Relaxed structures from a DFT study of an O vacancy near the interface of Al2O3 on GaN(0001)

They can include metastable forms and reference structures, such as a clean host or a free molecule. Learned potentials proposed many of the starting structures, and made any amorphous part.

A reaction's end (Al52Ga75H5N75O78, charge +1), relaxed in r2SCAN:
285
Lattice="11.4785 0 0 -0.4415 11.47 0 -0.3313 -0.3754 23.6772" pbc="T T T"
N 7.864 5.504 0.035
N 0.798 10.093 0.047
N 8.74 2.462 0.11
N 2.525 4.008 0.061
N 10.954 4.788 0.137
N 6.541 0.175 0.237
N 0.336 1.69 0.195
N 4.755 6.268 0.179
N 6.969 8.562 0.155
N 3.911 9.367 0.203
N 1.686 7.062 0.255
N 10.048 7.838 0.298
N 9.161 10.9 0.288
Ga 5.161 1.487 0.673
Ga 2.157 2.2 0.702
Ga 7.354 3.744 0.676
Ga 4.311 4.465 0.746
Ga 10.473 3.007 0.779
Ga 1.23 5.241 0.805
Ga 9.574 6.009 0.812
Ga 6.562 6.756 0.78
Ga 3.482 7.573 0.828
Ga 0.346 8.358 0.842
Ga 5.674 9.831 0.84
Ga 2.549 10.63 0.754
Ga 10.97 11.34 0.812
Ga 8.3 0.736 0.857
Ga 8.688 9.093 0.893
N 5.18 1.434 2.663
N 2.107 2.193 2.673
N 10.496 2.963 2.728
N 7.391 3.722 2.675
N 4.302 4.479 2.709
N 1.224 5.252 2.745
N 6.529 6.78 2.737
N 2.537 10.614 2.714
N 8.284 0.685 2.783
N 9.607 6.008 2.758
N 3.433 7.554 2.761
N 0.35 8.321 2.774
N 8.719 9.085 2.814
N 5.646 9.847 2.772
N 10.95 11.366 2.75
Ga 3.427 0.927 3.345
Ga 5.635 3.205 3.333
Ga 6.503 0.178 3.371
Ga 0.349 1.688 3.364
Ga 8.719 2.476 3.377
Ga 2.545 3.965 3.361
Ga 10.936 4.74 3.389
Ga 7.836 5.489 3.367
Ga 4.759 6.261 3.356
Ga 1.668 7.032 3.396
Ga 10.053 7.795 3.396
Ga 6.954 8.56 3.414
Ga 3.865 9.348 3.376
Ga 0.792 10.101 3.407
Ga 9.174 10.876 3.408
N 6.507 0.162 5.321
N 3.414 0.91 5.307
N 0.335 1.667 5.324
N 8.727 2.448 5.334
N 5.634 3.201 5.296
N 2.53 3.957 5.32
N 10.929 4.726 5.343
N 7.838 5.493 5.32
N 4.749 6.265 5.31
N 1.652 7.017 5.342
N 10.05 7.785 5.347
N 3.856 9.335 5.327
N 0.773 10.081 5.349
N 6.955 8.567 5.358
N 9.172 10.858 5.358
Ga 5.176 1.424 5.949
Ga 4.305 4.474 5.923
Ga 6.518 6.771 5.949
Ga 3.421 7.543 5.945
Ga 8.274 0.658 5.968
Ga 2.093 2.173 5.971
Ga 10.496 2.939 5.978
Ga 7.393 3.714 5.958
Ga 1.213 5.234 5.982
Ga 9.6 6.002 5.971
Ga 0.333 8.296 5.988
Ga 8.734 9.066 5.985
Ga 5.621 9.851 5.961
Ga 2.53 10.602 5.979
Ga 10.939 11.356 5.996
N 8.271 0.637 7.926
N 5.159 1.416 7.9
N 2.079 2.155 7.936
N 10.499 2.915 7.944
N 7.394 3.707 7.916
N 4.299 4.474 7.87
N 9.592 5.989 7.928
N 6.52 6.779 7.896
N 3.41 7.54 7.892
N 0.332 8.272 7.939
N 8.746 9.052 7.943
N 5.612 9.858 7.912
N 2.508 10.585 7.932
N 1.199 5.217 7.952
N -0.532 11.325 7.957
Ga 8.719 2.417 8.544
Ga 5.614 3.196 8.508
Ga 2.554 3.938 8.522
Ga 4.744 6.266 8.476
Ga 6.947 8.582 8.507
Ga 3.845 9.324 8.535
Ga 6.49 0.174 8.57
Ga 3.41 0.885 8.572
Ga 0.325 1.623 8.61
Ga 10.888 4.711 8.573
Ga 7.824 5.499 8.556
Ga 1.66 7.015 8.564
Ga 10.064 7.754 8.6
Ga 0.769 10.026 8.635
Ga 9.173 10.848 8.573
N 5.604 3.207 10.449
N 4.748 6.28 10.402
N 6.934 8.627 10.444
N 6.456 0.227 10.535
N 3.386 0.864 10.534
N 8.718 2.412 10.489
N 2.584 3.91 10.486
N 7.784 5.502 10.53
N 1.69 6.958 10.529
N 3.83 9.328 10.479
N 9.184 10.845 10.531
N 0.308 1.57 10.614
N 10.854 4.699 10.56
N 10.058 7.722 10.565
N 0.771 9.934 10.616
Ga 7.371 3.683 11.037
Ga 4.347 4.521 11.049
Ga 1.213 5.155 10.977
Ga 8.724 9.057 11.021
Ga 2.092 2.143 11.134
Ga 10.456 2.882 11.131
Ga 6.464 6.832 11.058
Ga 3.456 7.542 11.073
Ga 5.591 9.897 11.076
Ga 8.256 0.634 11.195
Ga 5.098 1.492 11.188
Ga 2.508 10.549 11.191
Ga 9.513 5.991 11.254
Ga -0.535 11.193 11.268
Ga 0.352 8.105 11.427
H 8.314 0.58 12.732
O 1.157 4.889 12.822
O 6.455 7.345 12.839
O 7.302 3.33 12.868
O 4.787 4.784 12.888
O 3.813 7.504 12.899
O 8.847 8.962 12.886
O 5.25 10.021 12.893
O 4.655 1.988 13.007
O 1.824 2.267 12.983
O 10.413 2.952 13.091
O 9.014 6.163 13.129
O 2.497 10.79 13.08
O -0.313 10.598 13.176
Al 5.619 3.345 13.744
Al 0.583 3.44 13.732
Al 7.992 7.604 13.654
Al 0.873 6.334 13.8
Al 5.199 8.414 13.804
Al 8.737 2.924 13.883
Al 4.034 6.048 13.902
Al 10.154 9.326 14.012
Al 4.097 10.96 13.981
Al 3.017 2.346 14.339
Al 1.138 11.192 14.283
O 2.422 6.178 14.733
O 8.659 1.374 14.785
O -0.248 5.342 14.842
Al 9.404 5.788 14.886
O 6.886 8.649 14.85
H 1.871 9.096 14.869
O 5.577 0.485 15.021
O 4.149 3.634 14.977
O 9.673 7.758 15.034
O 4.157 9.449 14.988
O 3.135 0.701 15.13
O 8.976 4.086 15.138
O 5.018 6.865 15.103
O 6.663 3.021 15.226
O 9.345 10.338 15.249
O 0.442 0.679 15.271
O 1.459 3.052 15.252
O 1.128 9.564 15.296
Al 10.147 0.587 15.431
Al 7.034 1.229 15.614
O 7.545 6.028 15.574
Al 7.856 9.684 15.954
Al 6.466 7.337 16.125
Al 7.472 4.295 16.242
Al 4.53 0.868 16.515
Al 2.515 6.509 16.465
Al 0.715 2.072 16.632
Al -0.085 5.253 16.641
O 7.225 11.142 16.599
Al 4.347 3.974 16.711
Al 4.127 9.216 16.702
O 10.373 1.661 16.793
O 0.789 6.783 16.845
O 9.759 5.931 16.901
O 2.738 8.181 16.907
Al 9.615 7.707 16.995
Al 1.027 8.821 17.009
O 7.962 8.308 17.053
O 6.16 1.51 17.225
O 3.816 2.379 17.265
O 5.93 4.587 17.333
O 3.2 5.201 17.399
O 5.384 8.118 17.372
O 10.767 9 17.38
O 0.233 3.736 17.454
O 4.021 10.798 17.49
O 8.527 3.914 17.727
Al 9.505 2.517 18.03
Al 7.126 0.421 18.116
O 1.545 1.419 18.114
O 1.573 9.798 18.483
O 8.512 1.224 18.744
Al 9.064 5.442 18.674
Al 3.307 2.33 18.967
O 9.708 7.296 18.964
Al 5.093 7.708 19.082
Al 10.29 9.354 19.101
Al 1.568 -0.029 19.175
Al 5.903 4.669 19.181
Al 0.34 3.552 19.343
O 8.7 10.166 19.345
O 5.925 10.838 19.294
O -0.608 11.071 19.272
O 10.582 2.279 19.434
O 2.17 3.694 19.387
O 10.717 5.034 19.366
Al 2.944 5.341 19.385
O 4.655 6.038 19.383
Al 4.117 10.675 19.41
O 1.673 6.659 19.452
O 3.773 8.839 19.461
O 3.403 0.606 19.594
O 4.828 3.29 19.644
Al 9.898 0.558 19.672
O 7.546 5.248 19.685
Al 1.972 8.453 19.704
Al -0.201 6.708 19.832
O 6.523 8.127 19.944
Al 7.141 9.72 19.881
O 0.118 8.528 20.081
O 1.59 -0.283 21.126
O 6.745 2.101 21.32
O 0.53 3.684 21.282
O 3.062 5.166 21.301
O 3.982 10.639 21.348
O 9.354 0.666 21.4
O 3.413 2.298 21.535
Al 5.25 2.952 21.546
O 5.814 4.79 21.514
O 10.764 6.327 21.548
O 2.045 8.65 21.503
O 8.969 3.875 21.569
O 7.264 9.784 21.646
Al 3.16 0.471 21.692
Al 7.609 5.151 21.651
O 8.027 6.939 21.725
O 4.843 7.653 21.743
O 10.037 9.283 21.745
Al 2.237 3.663 21.84
Al 0.481 9.607 21.786
Al 8.351 2.153 21.905
Al 10.606 4.532 21.947
Al 6.644 8.092 21.899
Al 4.492 5.909 22.004
Al 3.676 9.014 22.032
Al 8.785 10.509 22.148
Al 9.629 7.547 22.155
H 6.247 -0.235 22.893
H -0.022 1.29 22.851
H 1.357 6.716 22.912
N 5.264 2.868 23.638
N 3.09 0.517 23.654

A reaction's end (Al52Ga75H5N75O78, charge +1), relaxed in r2SCAN:
285
Lattice="11.4785 0 0 -0.4415 11.47 0 -0.3313 -0.3754 23.6772" pbc="T T T"
N 7.859 5.497 0.042
N 0.799 10.087 0.046
N 8.74 2.458 0.126
N 2.529 4.004 0.067
N 10.955 4.781 0.124
N 6.54 0.17 0.235
N 0.338 1.685 0.195
N 4.749 6.267 0.18
N 6.961 8.555 0.153
N 3.902 9.361 0.191
N 1.684 7.06 0.254
N 10.042 7.834 0.299
N 9.156 10.892 0.293
Ga 5.161 1.481 0.676
Ga 2.16 2.196 0.701
Ga 7.353 3.739 0.687
Ga 10.479 3.006 0.778
Ga 4.312 4.464 0.751
Ga 1.228 5.238 0.799
Ga 9.578 6.001 0.806
Ga 6.557 6.751 0.781
Ga 3.479 7.57 0.829
Ga 0.343 8.352 0.839
Ga 5.667 9.826 0.832
Ga 2.548 10.626 0.755
Ga 10.969 11.336 0.808
Ga 8.299 0.731 0.863
Ga 8.682 9.085 0.894
N 5.189 1.435 2.665
N 2.117 2.195 2.672
N 10.506 2.965 2.727
N 7.398 3.724 2.681
N 4.311 4.483 2.713
N 1.232 5.255 2.741
N 6.536 6.782 2.738
N 2.545 10.615 2.714
N 10.958 11.367 2.747
N 8.291 0.685 2.787
N 9.615 6.009 2.754
N 3.441 7.557 2.763
N 0.357 8.323 2.771
N 8.725 9.086 2.815
N 5.652 9.848 2.767
Ga 3.437 0.929 3.344
Ga 5.643 3.207 3.335
Ga 6.51 0.177 3.372
Ga 0.359 1.69 3.362
Ga 8.729 2.478 3.374
Ga 2.553 3.969 3.358
Ga 10.946 4.743 3.386
Ga 7.845 5.493 3.366
Ga 4.768 6.265 3.359
Ga 1.676 7.035 3.395
Ga 10.062 7.796 3.392
Ga 6.96 8.563 3.413
Ga 3.874 9.351 3.378
Ga 0.8 10.103 3.405
Ga 9.183 10.878 3.406
N 6.523 0.167 5.322
N 3.431 0.917 5.305
N 0.353 1.676 5.322
N 8.742 2.456 5.331
N 5.65 3.208 5.296
N 2.548 3.968 5.317
N 10.947 4.736 5.34
N 7.856 5.503 5.32
N 4.768 6.275 5.314
N 1.67 7.026 5.342
N 10.069 7.793 5.343
N 3.875 9.343 5.329
N 0.791 10.087 5.348
N 6.973 8.576 5.358
N 9.191 10.867 5.355
Ga 5.192 1.431 5.948
Ga 4.323 4.484 5.921
Ga 3.439 7.552 5.946
Ga 8.292 0.666 5.964
Ga 2.114 2.184 5.965
Ga 10.512 2.95 5.969
Ga 7.41 3.724 5.954
Ga 1.231 5.243 5.98
Ga 9.618 6.011 5.968
Ga 6.539 6.782 5.952
Ga 0.351 8.303 5.989
Ga 8.756 9.075 5.979
Ga 5.641 9.857 5.967
Ga 2.549 10.61 5.978
Ga -0.519 11.365 5.994
N 8.294 0.65 7.923
N 5.182 1.429 7.899
N 2.112 2.173 7.927
N 10.519 2.935 7.931
N 7.417 3.722 7.911
N 4.327 4.491 7.868
N 9.617 6.005 7.925
N 6.555 6.799 7.902
N 3.437 7.554 7.894
N 0.358 8.284 7.943
N 8.783 9.069 7.934
N 5.643 9.867 7.921
N 2.536 10.598 7.931
N -0.061 -0.127 7.955
N 1.224 5.232 7.953
Ga 8.742 2.433 8.534
Ga 5.638 3.209 8.504
Ga 2.583 3.954 8.521
Ga 4.777 6.284 8.472
Ga 6.994 8.603 8.512
Ga 3.872 9.338 8.54
Ga 6.514 0.19 8.57
Ga 3.433 0.897 8.572
Ga 0.355 1.653 8.587
Ga 10.913 4.728 8.567
Ga 7.854 5.51 8.555
Ga 1.689 7.028 8.568
Ga 10.089 7.768 8.6
Ga 0.8 10.04 8.634
Ga 9.201 10.864 8.567
N 5.632 3.223 10.443
N 4.797 6.303 10.395
N 6.482 0.248 10.536
N 3.41 0.877 10.535
N 8.741 2.433 10.478
N 2.621 3.935 10.486
N 7.826 5.511 10.533
N 1.728 6.972 10.537
N 7.019 8.66 10.454
N 3.869 9.347 10.485
N 9.227 10.88 10.524
N 0.347 1.632 10.573
N 10.881 4.721 10.556
N 10.092 7.731 10.569
N 0.805 9.958 10.615
Ga 7.394 3.695 11.039
Ga 4.387 4.545 11.044
Ga 1.241 5.168 10.98
Ga 6.519 6.856 11.038
Ga 2.128 2.169 11.131
Ga 10.476 2.906 11.116
Ga 3.5 7.557 11.076
Ga 8.818 9.101 11.065
Ga 5.643 9.906 11.056
Ga 8.286 0.656 11.183
Ga 5.117 1.513 11.194
Ga 2.542 10.565 11.217
Ga -0.48 11.281 11.217
Ga 9.549 6.002 11.263
Ga 0.384 8.122 11.416
H 8.347 0.611 12.721
O 1.14 4.86 12.821
O 6.586 7.395 12.804
O 7.313 3.336 12.871
O 4.826 4.805 12.877
O 3.893 7.493 12.886
O 5.359 9.984 12.877
O 4.647 2.038 12.994
O 1.84 2.262 12.979
O 9.154 9 12.965
O 10.405 2.941 13.081
O 2.58 10.799 13.114
O -0.242 10.92 13.075
O 9.054 6.188 13.178
Al 8.124 7.7 13.597
Al 0.584 3.393 13.713
Al 5.62 3.364 13.743
Al 0.892 6.298 13.802
Al 5.297 8.364 13.788
Al 8.732 2.876 13.872
Al 4.051 6.039 13.905
Al 4.191 10.855 13.951
Al 10.47 9.657 14.053
Al 3.018 2.364 14.342
Al 1.183 11.218 14.326
O 2.439 6.164 14.719
O 8.63 1.341 14.788
O -0.307 5.366 14.844
O 7.029 8.6 14.837
Al 9.303 5.67 14.936
H 10.585 7.528 14.901
O 5.522 0.501 14.99
O 4.133 3.678 14.969
O 5.104 6.846 15.044
O 4.33 9.415 14.991
O 0.58 9.593 15.14
O 3.06 0.745 15.202
O 6.625 2.992 15.228
O 1.452 3.106 15.249
O 8.954 3.984 15.182
O 9.665 7.627 15.211
O 0.427 0.766 15.268
O 9.372 10.372 15.27
Al 10.141 0.629 15.454
Al 6.998 1.197 15.599
O 7.548 5.942 15.668
Al 7.92 9.662 15.978
Al 6.493 7.309 16.124
Al 7.418 4.221 16.298
Al 2.446 6.572 16.439
Al 4.484 0.875 16.502
Al 0.711 2.099 16.626
Al -0.099 5.232 16.636
O 7.188 11.093 16.582
Al 4.288 4.012 16.709
O 2.62 8.285 16.748
Al 4.101 9.202 16.681
O 10.355 1.677 16.819
O 0.724 6.787 16.797
Al 0.896 8.929 16.823
O 9.74 5.834 16.996
O 7.938 8.272 17.086
O 6.136 1.478 17.211
Al 9.552 7.597 17.235
O 3.8 2.406 17.27
O 5.331 8.058 17.346
O 5.881 4.556 17.358
O 3.162 5.271 17.383
O 10.673 8.943 17.449
O 0.238 3.739 17.473
O 3.998 10.793 17.468
O 8.46 3.846 17.777
Al 7.095 0.38 18.095
O 1.516 1.458 18.137
Al 9.459 2.472 18.056
O 1.488 9.824 18.413
O 8.479 1.168 18.748
Al 9.047 5.334 18.743
Al 3.314 2.338 18.979
O 9.641 7.181 19.048
Al 5.065 7.688 19.067
Al 10.318 9.431 19.13
Al 1.562 -0.009 19.162
Al 5.873 4.643 19.201
Al 0.341 3.502 19.347
O 5.905 10.801 19.279
O -0.62 11.12 19.291
O 2.174 3.702 19.387
Al 2.905 5.36 19.381
O 4.628 6.019 19.399
O 1.629 6.661 19.424
O 3.723 8.825 19.385
O 8.698 10.149 19.375
Al 4.095 10.659 19.382
O 10.533 2.271 19.457
O 10.704 4.967 19.457
O 3.391 0.599 19.576
Al 1.914 8.469 19.631
Al 9.865 0.561 19.704
O 4.831 3.255 19.671
O 7.513 5.201 19.72
Al -0.225 6.679 19.853
O 6.495 8.111 19.933
Al 7.128 9.698 19.88
O 0.082 8.519 20.07
O 1.586 -0.294 21.12
O 6.737 2.082 21.345
O 0.533 3.623 21.296
O 3.026 5.174 21.308
O 3.965 10.616 21.322
O 9.334 0.655 21.424
O 3.405 2.283 21.539
O 5.788 4.777 21.537
O 2.028 8.643 21.455
Al 5.244 2.936 21.563
O 8.955 3.863 21.583
O 10.775 6.324 21.575
O 7.25 9.765 21.645
Al 3.154 0.457 21.689
Al 7.588 5.135 21.671
O 8.014 6.926 21.728
O 4.822 7.647 21.731
Al 2.234 3.651 21.847
O 10.031 9.279 21.753
Al 0.479 9.599 21.788
Al 8.341 2.147 21.927
Al 10.608 4.513 21.92
Al 6.626 8.076 21.897
Al 4.468 5.903 22.002
Al 3.649 8.999 22.019
Al 9.618 7.537 22.156
Al 8.769 10.493 22.155
H 6.25 -0.234 22.892
H -0.018 1.291 22.851
H 1.355 6.711 22.911
N 5.262 2.862 23.649
N 3.092 0.508 23.652

A reaction's end (Al52Ga75H5N75O78, charge +1), relaxed in r2SCAN:
285
Lattice="11.4785 0 0 -0.4415 11.47 0 -0.3313 -0.3754 23.6772" pbc="T T T"
N 7.863 5.498 0.043
N 0.795 10.088 0.046
N 8.741 2.458 0.123
N 2.528 4.003 0.066
N 10.955 4.782 0.13
N 6.54 0.171 0.237
N 0.337 1.686 0.196
N 4.75 6.266 0.182
N 6.963 8.556 0.156
N 3.903 9.363 0.194
N 1.685 7.06 0.256
N 10.044 7.834 0.301
N 9.156 10.894 0.292
Ga 5.16 1.482 0.674
Ga 2.159 2.196 0.701
Ga 7.355 3.74 0.683
Ga 10.478 3.006 0.779
Ga 4.312 4.465 0.751
Ga 1.23 5.239 0.799
Ga 9.577 6.003 0.808
Ga 6.559 6.751 0.78
Ga 3.48 7.572 0.828
Ga 0.344 8.354 0.84
Ga 5.668 9.827 0.832
Ga 2.546 10.627 0.751
Ga 10.968 11.336 0.807
Ga 8.299 0.731 0.861
Ga 8.683 9.087 0.893
N 5.188 1.437 2.664
N 2.115 2.196 2.674
N 10.505 2.966 2.729
N 7.397 3.726 2.679
N 4.311 4.483 2.713
N 1.232 5.257 2.742
N 6.535 6.783 2.738
N 2.543 10.616 2.714
N 10.956 11.368 2.749
N 8.29 0.686 2.787
N 9.614 6.01 2.757
N 3.44 7.558 2.763
N 0.357 8.324 2.774
N 8.725 9.088 2.816
N 5.651 9.85 2.768
Ga 3.436 0.93 3.342
Ga 5.642 3.208 3.334
Ga 6.508 0.179 3.371
Ga 0.357 1.69 3.362
Ga 8.727 2.48 3.372
Ga 2.553 3.97 3.357
Ga 10.945 4.745 3.384
Ga 7.843 5.494 3.366
Ga 4.767 6.266 3.358
Ga 1.676 7.037 3.395
Ga 10.061 7.797 3.392
Ga 6.958 8.563 3.411
Ga 3.873 9.352 3.377
Ga 0.799 10.105 3.406
Ga 9.182 10.879 3.406
N 6.52 0.168 5.322
N 3.429 0.919 5.305
N 0.35 1.677 5.325
N 8.739 2.459 5.33
N 5.648 3.21 5.297
N 2.547 3.97 5.317
N 10.945 4.739 5.339
N 7.853 5.504 5.32
N 4.767 6.277 5.313
N 1.669 7.028 5.344
N 10.067 7.794 5.344
N 3.873 9.345 5.33
N 6.97 8.576 5.356
N 0.788 10.09 5.352
N 9.188 10.868 5.359
Ga 5.19 1.434 5.948
Ga 4.322 4.487 5.921
Ga 3.44 7.553 5.946
Ga 8.288 0.67 5.959
Ga 2.113 2.187 5.961
Ga 10.507 2.954 5.966
Ga 7.408 3.726 5.956
Ga 1.229 5.244 5.977
Ga 9.615 6.012 5.968
Ga 6.536 6.783 5.954
Ga 0.348 8.304 5.987
Ga 8.75 9.073 5.976
Ga 5.64 9.857 5.967
Ga 2.548 10.612 5.976
Ga -0.523 11.367 5.995
N 8.289 0.655 7.918
N 5.176 1.432 7.9
N 2.11 2.178 7.925
N 10.513 2.94 7.929
N 7.415 3.724 7.912
N 4.325 4.495 7.869
N 1.221 5.232 7.948
N 9.613 6.008 7.924
N 6.552 6.8 7.904
N 3.439 7.556 7.895
N 0.354 8.286 7.945
N 8.774 9.065 7.931
N 5.643 9.867 7.922
N 2.535 10.602 7.934
N -0.067 -0.124 7.969
Ga 8.738 2.436 8.538
Ga 5.636 3.213 8.506
Ga 2.583 3.96 8.52
Ga 4.779 6.285 8.483
Ga 6.989 8.599 8.526
Ga 3.874 9.341 8.539
Ga 6.51 0.191 8.565
Ga 3.429 0.904 8.575
Ga 0.353 1.67 8.573
Ga 10.909 4.733 8.567
Ga 7.85 5.513 8.562
Ga 1.691 7.027 8.556
Ga 10.081 7.769 8.603
Ga 0.803 10.038 8.622
Ga 9.179 10.856 8.55
N 5.628 3.227 10.442
N 4.8 6.305 10.409
N 6.48 0.247 10.525
N 3.402 0.888 10.54
N 8.739 2.433 10.482
N 2.62 3.939 10.482
N 10.881 4.727 10.55
N 7.82 5.512 10.535
N 1.735 6.972 10.518
N 7.013 8.657 10.468
N 3.864 9.355 10.485
N 9.195 10.866 10.513
N 0.343 1.65 10.576
N 10.086 7.728 10.564
N 0.799 9.97 10.634
Ga 7.389 3.699 11.044
Ga 1.242 5.171 10.975
Ga -0.081 -0.165 11.069
Ga 10.466 2.925 11.133
Ga 4.383 4.546 11.055
Ga 6.522 6.857 11.074
Ga 3.501 7.563 11.074
Ga 8.807 9.085 11.116
Ga 5.643 9.909 11.062
Ga 8.27 0.662 11.189
Ga 5.125 1.512 11.187
Ga 2.131 2.186 11.157
Ga 2.558 10.583 11.217
Ga 9.541 5.999 11.276
Ga 0.371 8.058 11.407
H 0.412 9.983 12.647
H 8.349 0.58 12.722
O 1.137 4.933 12.812
O 6.594 7.383 12.843
O 7.302 3.331 12.868
O 4.793 4.784 12.901
O 3.904 7.519 12.881
O 5.343 10.011 12.88
O 4.681 1.976 12.981
O 1.831 2.352 12.987
O 9.117 8.973 12.978
O 10.402 2.975 13.083
O -0.173 10.613 13.111
O 2.542 10.788 13.137
O 9.077 6.163 13.159
Al 8.136 7.669 13.678
Al 5.602 3.328 13.75
Al 0.556 3.5 13.752
Al 0.88 6.356 13.822
Al 5.305 8.394 13.806
Al 8.725 2.92 13.888
Al 4.055 6.07 13.894
Al 4.182 10.892 13.955
Al 10.408 9.248 14.319
Al 2.947 2.35 14.395
Al 1.208 11.123 14.475
O 2.445 6.181 14.712
O 8.631 1.361 14.777
O -0.236 5.304 14.842
Al 9.397 5.757 14.935
O 6.964 8.636 14.858
O 5.516 0.519 15.017
O 4.134 3.593 14.988
O 4.298 9.441 14.991
O 5.078 6.855 15.072
O 9.665 7.696 15.132
O 0.396 0.726 15.195
O 3.043 0.714 15.237
O 6.654 3.013 15.226
O 8.974 4.055 15.163
O 0.634 9.513 15.226
O 1.428 3.08 15.273
O 9.365 10.342 15.294
Al 10.119 0.595 15.437
Al 7.002 1.219 15.611
O 7.559 5.993 15.655
Al 7.884 9.675 15.988
Al 6.485 7.328 16.138
Al 7.455 4.268 16.27
Al 2.497 6.549 16.44
Al 4.493 0.873 16.533
Al 0.687 2.07 16.631
Al -0.069 5.226 16.647
O 7.192 11.128 16.586
Al 4.315 3.979 16.717
Al 4.111 9.208 16.685
O 10.353 1.651 16.802
O 0.775 6.767 16.816
O 2.668 8.247 16.799
O 9.774 5.865 16.945
Al 0.928 8.834 16.888
Al 9.557 7.632 17.102
O 7.924 8.299 17.104
O 6.138 1.498 17.226
O 3.799 2.391 17.3
O 5.903 4.56 17.349
O 3.181 5.235 17.384
O 5.339 8.076 17.364
O 10.695 8.934 17.447
O 0.221 3.718 17.479
O 4.002 10.789 17.485
O 8.495 3.874 17.756
Al 9.484 2.487 18.046
Al 7.102 0.402 18.109
O 1.502 1.398 18.096
O 1.512 9.789 18.438
O 8.491 1.191 18.749
Al 9.057 5.377 18.715
Al 3.341 2.336 19.014
O 9.653 7.204 19.008
Al 5.067 7.69 19.078
Al 10.286 9.377 19.128
Al 1.551 -0.038 19.151
Al 5.89 4.651 19.188
O 5.906 10.816 19.287
O -0.625 11.076 19.295
Al 0.338 3.51 19.354
O 2.173 3.684 19.389
O 10.707 4.98 19.431
Al 2.914 5.347 19.38
O 4.636 6.016 19.395
O 1.639 6.649 19.437
O 3.735 8.822 19.428
O 8.686 10.153 19.371
Al 4.096 10.656 19.395
O 10.557 2.258 19.45
O 3.386 0.595 19.585
Al 9.874 0.547 19.692
O 4.846 3.265 19.674
O 7.527 5.211 19.71
Al 1.926 8.453 19.66
Al -0.228 6.681 19.843
O 6.496 8.112 19.944
Al 7.12 9.702 19.882
O 0.084 8.507 20.084
O 1.582 -0.298 21.122
O 6.74 2.08 21.346
O 0.531 3.639 21.295
O 3.039 5.164 21.305
O 3.967 10.621 21.334
O 9.339 0.655 21.417
O 3.407 2.285 21.529
O 5.799 4.78 21.54
O 2.027 8.637 21.476
Al 5.253 2.942 21.567
O 8.959 3.862 21.582
O 10.765 6.319 21.567
O 7.245 9.77 21.648
Al 3.149 0.456 21.685
Al 7.596 5.139 21.662
O 8.015 6.928 21.73
O 4.825 7.644 21.741
Al 2.234 3.652 21.846
O 10.024 9.275 21.753
Al 0.473 9.596 21.784
Al 8.347 2.144 21.92
Al 10.605 4.516 21.93
Al 6.628 8.079 21.899
Al 4.475 5.901 22.004
Al 3.653 8.999 22.02
Al 9.619 7.536 22.157
Al 8.767 10.495 22.151
H 6.249 -0.235 22.893
H -0.02 1.289 22.852
H 1.356 6.715 22.912
N 5.262 2.863 23.648
N 3.09 0.511 23.652
